Relaxed structures from a DFT study of SiHMe3 adsorbed on a free monolayer of h-BN

They can include metastable forms and reference structures, such as a clean host or a free molecule. Learned potentials proposed many of the starting structures, and made any amorphous part.

A slab (B25C3H10N25Si), relaxed in r2SCAN+rVV10 with the first atom held:
64
Lattice="12.5026 0 0 -6.2513 10.8276 0 0 0 21" pbc="T T F"
B 0 1.444 5.028
N 1.25 0.722 5.03
N 3.751 0.722 5.032
N 6.251 0.722 5.036
N 8.752 0.722 5.039
N 11.252 0.722 5.034
B 2.5 1.444 5.025
B 5.001 1.444 5.027
B 7.502 1.444 5.035
B 10.002 1.444 5.037
N 0 2.888 5.023
N 2.5 2.888 5.012
N 5.001 2.888 5.011
N 7.502 2.888 5.03
N 10.002 2.888 5.037
B -1.25 3.609 5.033
B 1.249 3.609 5.014
B 3.751 3.609 5.011
B 6.252 3.609 5.019
B 8.752 3.609 5.036
N -1.25 5.053 5.035
N 1.25 5.053 5.013
N 3.751 5.053 5.017
N 6.251 5.053 5.019
N 8.752 5.053 5.038
B -2.501 5.775 5.04
B 0 5.775 5.029
B 2.5 5.775 5.015
B 5.002 5.775 5.016
B 7.502 5.775 5.033
N -2.501 7.219 5.044
N 0 7.219 5.037
N 2.501 7.219 5.02
N 5.001 7.219 5.016
N 7.501 7.219 5.037
B -3.751 7.94 5.042
B -1.25 7.941 5.043
B 1.25 7.941 5.033
B 3.751 7.941 5.021
B 6.252 7.941 5.03
N -3.751 9.384 5.042
N -1.25 9.384 5.043
N 1.25 9.384 5.039
N 3.751 9.384 5.03
N 6.251 9.384 5.035
B -5.001 10.106 5.037
B -2.501 10.106 5.04
B 0 10.106 5.04
B 2.5 10.106 5.037
B 5.001 10.106 5.034
H 5.25 3.991 7.58
H 2.138 4.189 7.573
H 3.861 6.791 7.579
C 5.225 4.011 8.672
C 2.163 4.201 8.665
C 3.858 6.758 8.671
H 5.19 2.977 9.022
H 2.071 3.168 9.01
H 6.164 4.45 9.017
H 1.284 4.748 9.011
H 4.772 7.244 9.02
H 3.01 7.352 9.018
Si 3.747 4.99 9.273
H 3.744 4.989 10.765

A slab (B25C3H10N25Si), relaxed in r2SCAN+rVV10 with the first atom held:
64
Lattice="12.5026 0 0 -6.2513 10.8276 0 0 0 21" pbc="T T F"
B 0 1.444 5.028
N 1.251 0.722 5.024
N 3.751 0.722 5.026
N 6.252 0.722 5.031
N 8.752 0.722 5.035
N 11.253 0.722 5.029
B 2.501 1.444 5.03
B 5.002 1.444 5.033
B 7.502 1.444 5.034
B 10.002 1.444 5.032
N 0 2.888 5.032
N 2.501 2.887 5.038
N 5.002 2.887 5.038
N 7.502 2.888 5.032
N 10.002 2.888 5.029
B -1.25 3.609 5.029
B 1.251 3.609 5.037
B 3.751 3.609 5.04
B 6.252 3.609 5.034
B 8.752 3.609 5.025
N -1.25 5.053 5.024
N 1.251 5.053 5.038
N 3.751 5.053 5.041
N 6.252 5.053 5.029
N 8.752 5.053 5.009
B -2.5 5.774 5.012
B 0 5.775 5.03
B 2.501 5.775 5.04
B 5.001 5.775 5.034
B 7.502 5.774 5.016
N -2.5 7.219 5.009
N 0 7.219 5.025
N 2.501 7.219 5.038
N 5.002 7.219 5.029
N 7.502 7.219 5.012
B -3.75 7.94 5.008
B -1.249 7.94 5.012
B 1.251 7.941 5.032
B 3.751 7.941 5.034
B 6.251 7.94 5.017
N -3.75 9.384 5.011
N -1.25 9.384 5.008
N 1.251 9.384 5.031
N 3.751 9.384 5.033
N 6.252 9.384 5.013
B -5.001 10.107 5.015
B -2.5 10.107 5.013
B 0.001 10.106 5.025
B 2.501 10.106 5.035
B 5.001 10.106 5.026
H 8.908 6.07 7.592
H 7.239 8.701 7.575
H -2.148 8.852 7.573
C 8.926 6.112 8.684
C 7.266 8.69 8.667
C -2.175 8.839 8.665
H -2.661 5.62 9.019
H 6.38 8.153 9.014
H -1.241 8.393 9.013
H -5.317 9.724 9.01
H -2.196 9.877 9.007
H 8.08 5.526 9.05
Si -3.662 7.884 9.275
H -3.661 7.894 10.767

A slab (B25C3H10N25Si), relaxed in r2SCAN+rVV10 with the first atom held:
64
Lattice="12.5026 0 0 -6.2513 10.8276 0 0 0 21" pbc="T T F"
B 0 1.444 5.028
N 1.25 0.721 5.021
N 3.75 0.722 5.03
N 6.25 0.722 5.046
N 11.252 0.722 5.042
B 2.499 1.443 5.025
B 5 1.442 5.035
B 7.501 1.443 5.049
B 10.002 1.444 5.046
N -0.001 2.887 5.014
N 2.5 2.887 5.023
N 5 2.887 5.035
N 7.501 2.887 5.049
N 10.001 2.887 5.043
B -1.25 3.609 5.033
B 1.248 3.608 5.021
B 3.749 3.609 5.027
B 6.251 3.609 5.044
B 8.751 3.609 5.049
N -1.251 5.053 5.042
N 1.249 5.053 5.025
N 3.75 5.053 5.032
N 6.25 5.053 5.048
B -0.001 5.774 5.038
B 2.499 5.775 5.031
B 5 5.775 5.043
N -0.001 7.218 5.049
N 2.5 7.218 5.044
N 5 7.218 5.049
B 1.249 7.94 5.049
B 3.75 7.94 5.049
N -3.752 9.384 5.047
N 6.251 9.384 5.047
B -5.002 10.106 5.039
B -2.501 10.106 5.043
B 5.001 10.106 5.048
N 8.751 0.722 5.051
N 8.751 5.053 5.052
B -2.501 5.774 5.05
B 7.501 5.775 5.052
N -2.501 7.218 5.054
N 7.501 7.218 5.053
B -3.752 7.94 5.053
B -1.251 7.94 5.052
B 6.251 7.941 5.051
N -1.251 9.384 5.051
N 1.249 9.384 5.053
N 3.75 9.384 5.052
B -0.001 10.105 5.051
B 2.5 10.106 5.053
H 1.042 2.144 7.72
H 4.114 2.101 7.665
H 2.681 4.753 7.651
H 3.529 0.728 8.605
C 3.624 1.816 8.599
C 2.155 4.507 8.576
H 1.187 5.013 8.553
Si 1.962 2.656 8.777
H 4.289 2.097 9.419
H 2.732 4.926 9.404
C 1.21 2.264 10.444
H 1.071 1.188 10.575
H 0.235 2.741 10.561
H 1.852 2.617 11.255

A slab (B25C3H10N25Si), relaxed in r2SCAN+rVV10 with the first atom held:
64
Lattice="12.5026 0 0 -6.2513 10.8276 0 0 0 21" pbc="T T F"
B 0 1.444 5.028
N 1.25 0.723 5.009
N 3.75 0.723 5.047
N 8.751 0.723 5.043
N 11.251 0.723 5.022
B 2.499 1.444 5.035
B 10.002 1.445 5.042
N -0.001 2.888 5.048
N 2.5 2.888 5.047
B 5 5.776 5.049
N 2.5 7.219 5.05
N 5 7.22 5.034
N 7.501 7.22 5.05
B 3.75 7.941 5.037
B 6.251 7.942 5.031
N -3.752 9.385 5.045
N 3.75 9.385 5.035
N 6.251 9.385 5.015
B -5.002 10.108 5.024
B 2.499 10.107 5.041
B 5.002 10.107 5.02
N 6.251 0.723 5.058
B 5 1.445 5.055
B 7.501 1.445 5.056
N 5 2.888 5.057
N 7.501 2.888 5.062
N 10.001 2.888 5.058
B -1.251 3.61 5.059
B 1.249 3.61 5.051
B 3.75 3.61 5.054
B 6.25 3.61 5.06
B 8.751 3.61 5.064
N -1.251 5.054 5.067
N 1.249 5.054 5.059
N 3.75 5.054 5.054
N 6.25 5.054 5.058
N 8.751 5.054 5.067
B -2.501 5.776 5.067
B -0.001 5.776 5.064
B 2.5 5.775 5.054
B 7.501 5.776 5.059
N -2.501 7.22 5.066
N -0.001 7.219 5.064
B -3.752 7.942 5.054
B -1.251 7.941 5.064
B 1.249 7.941 5.055
N -1.251 9.385 5.06
N 1.249 9.385 5.052
B -2.502 10.107 5.051
B -0.001 10.107 5.057
H 5.168 8.277 7.647
H 9.812 0.001 7.665
H 0.37 0.167 7.714
H 6.685 8.123 8.534
C 10.281 0.314 8.6
H 10.304 1.407 8.611
C 5.683 8.558 8.568
Si 5.745 10.417 8.774
H 5.146 8.095 9.4
H 3.384 10.814 9.419
C 0.224 0.033 10.439
H -5.02 10.454 10.55
H 0.286 1.115 10.569
H 5.864 10.461 11.252
